Relaxed crystal structures

Zn5O4S (I-4), relaxed in r2SCAN:
{"group": "I-4", "cell": {"a": 7.425, "c": 4.73}, "sites": [["S", "2a", 0, 0, 0], ["O", "8g", 0.1914, 0.4034, -0.0034], ["Zn", "2c", 0, 0.5, 0.25], ["Zn", "8g", 0.2192, 0.8845, 0.2865]]}

Zn5O4S (Cmc21), relaxed in r2SCAN:
{"group": "Cmc2_1", "cell": {"a": 16.824, "b": 5.744, "c": 5.401}, "sites": [["Zn", "4a", 0, 0.2861, 0.995], ["Zn", "8b", 0.2, 0.3429, 0.0628], ["Zn", "8b", 0.384, 0.3471, 0.062], ["S", "4a", 0, 0.3143, 0.4221], ["O", "8b", 0.2062, 0.3344, 0.4323], ["O", "8b", 0.3907, 0.334, 0.4266]]}

Zn5OF4 (I41/amd), relaxed in r2SCAN:
{"group": "I4_1/amd", "origin": 1, "cell": {"a": 6.108, "c": 20.236}, "sites": [["O", "4a", 0, 0, 0], ["Zn", "4b", 0, 0, 0.5], ["Zn", "16h", 0, 0.2388, 0.0675], ["F", "16h", 0, 0.295, 0.4714]]}

Zn5BeCl4 (I-4), relaxed in r2SCAN:
{"group": "I-4", "cell": {"a": 10.808, "c": 3.505}, "sites": [["Be", "2a", 0, 0, 0], ["Cl", "8g", 0.1472, 0.3692, -0.0089], ["Zn", "2c", 0, 0.5, 0.25], ["Zn", "8g", 0.1552, 1.0476, 0.5078]]}

Zn5SCl4 (I41/a), relaxed in r2SCAN:
{"group": "I4_1/a", "origin": 1, "cell": {"a": 12.232, "c": 8.768}, "sites": [["S", "4a", 0, 0, 0], ["Zn", "4b", 0, 0, 0.5], ["Zn", "16f", 0.0233, 0.1586, 0.1439], ["Cl", "16f", 0.1234, 0.0903, 0.3523]]}

Zn5OS4 (I-4), relaxed in r2SCAN:
{"group": "I-4", "cell": {"a": 11.653, "c": 10.448}, "sites": [["Zn", "2a", 0, 0, 0], ["Zn", "2b", 0, 0, 0.5], ["Zn", "2c", 0, 0.5, 0.25], ["Zn", "2d", 0, 0.5, 0.75], ["Zn", "8g", 0.2811, 0.1002, 0.0131], ["Zn", "8g", 0.1919, 0.9195, 0.2265], ["Zn", "8g", 0.1844, 0.8893, 0.7683], ["Zn", "8g", 0.4087, 0.7975, -0.007], ["O", "8g", 0.1407, 0.0496, 0.1128], ["S", "8g", 0.1445, 0.0454, 0.6393], ["S", "8g", 0.1558, 0.5469, 0.3799], ["S", "8g", 0.1557, 0.5567, 0.8698], ["S", "8g", 0.7456, 0.2454, 0.1235]]}

Zn5OS4 (Cmc21), relaxed in r2SCAN:
{"group": "Cmc2_1", "cell": {"a": 18.374, "b": 19.162, "c": 6.163}, "sites": [["Zn", "4a", 0, 0.1176, 0], ["Zn", "4a", 0, 0.4539, -0.0975], ["Zn", "4a", 0, 0.7734, -0.0006], ["Zn", "8b", 0.2055, 0.1118, 0.0005], ["Zn", "8b", 0.1839, 0.4384, -0.0025], ["Zn", "8b", 0.1975, 0.7732, 0.0003], ["Zn", "8b", 0.4096, 0.1016, 0.0586], ["Zn", "8b", 0.3967, 0.4439, -0.0004], ["Zn", "8b", 0.402, 0.7967, -0.0013], ["O", "4a", 0, 0.4582, 0.5648], ["O", "8b", 0.4069, 0.1058, 0.3868], ["S", "4a", 0, 0.1138, 0.3756], ["S", "4a", 0, 0.7678, 0.3752], ["S", "8b", 0.2072, 0.1126, 0.3772], ["S", "8b", 0.189, 0.4467, 0.378], ["S", "8b", 0.1953, 0.7737, 0.3765], ["S", "8b", 0.3985, 0.4427, 0.375], ["S", "8b", 0.4022, 0.7908, 0.3795]]}

Zn5OS4 (P1), relaxed in r2SCAN:
{"group": "P1", "cell": {"a": 9.751, "b": 13.307, "c": 6.168, "alpha": 90.03, "beta": 89.94, "gamma": 114.83}, "sites": [["Zn", "1a", 0, 0, 0.895], ["Zn", "1a", 0.16, 0.1528, 0.5596], ["Zn", "1a", 0.7855, 0.9707, 0.5585], ["Zn", "1a", 0.0648, 0.8777, 0.5595], ["Zn", "1a", 0.2705, 0.898, 0.0018], ["Zn", "1a", 0.7073, 0.0828, 0.0025], ["Zn", "1a", 0.1118, 0.2772, 0.0036], ["Zn", "1a", 0.9242, 0.7259, 0.0036], ["Zn", "1a", 0.3735, 0.1907, 0.0035], ["Zn", "1a", 0.6225, 0.8265, 0.0033], ["Zn", "1a", 0.2072, 0.5984, 0.0041], ["Zn", "1a", 0.5134, 0.5076, 0.0029], ["Zn", "1a", 0.8047, 0.3966, 0.005], ["Zn", "1a", 0.4724, 0.0639, 0.5064], ["Zn", "1a", 0.3705, 0.7717, 0.5077], ["Zn", "1a", 0.671, 0.6724, 0.5057], ["Zn", "1a", 0.9716, 0.5736, 0.5072], ["Zn", "1a", 0.2682, 0.4602, 0.5068], ["Zn", "1a", 0.5645, 0.3619, 0.5069], ["Zn", "1a", 0.8726, 0.2658, 0.506], ["O", "1a", 0.0011, 0.0001, 0.5611], ["O", "1a", 0.165, 0.1568, 0.8948], ["O", "1a", 0.7775, 0.9705, 0.8933], ["O", "1a", 0.0665, 0.8744, 0.8942], ["S", "1a", 0.2859, 0.9006, 0.383], ["S", "1a", 0.7098, 0.0934, 0.3832], ["S", "1a", 0.1056, 0.2858, 0.3835], ["S", "1a", 0.9119, 0.7152, 0.3834], ["S", "1a", 0.388, 0.1921, 0.3845], ["S", "1a", 0.6141, 0.8139, 0.3838], ["S", "1a", 0.2068, 0.5992, 0.3806], ["S", "1a", 0.508, 0.5026, 0.3784], ["S", "1a", 0.8049, 0.4009, 0.3813], ["S", "1a", 0.4643, 0.0626, 0.8836], ["S", "1a", 0.3713, 0.7743, 0.8848], ["S", "1a", 0.6799, 0.6824, 0.8814], ["S", "1a", 0.9699, 0.5741, 0.8836], ["S", "1a", 0.2684, 0.4573, 0.8822], ["S", "1a", 0.5625, 0.3606, 0.8827], ["S", "1a", 0.8746, 0.2576, 0.8822]]}
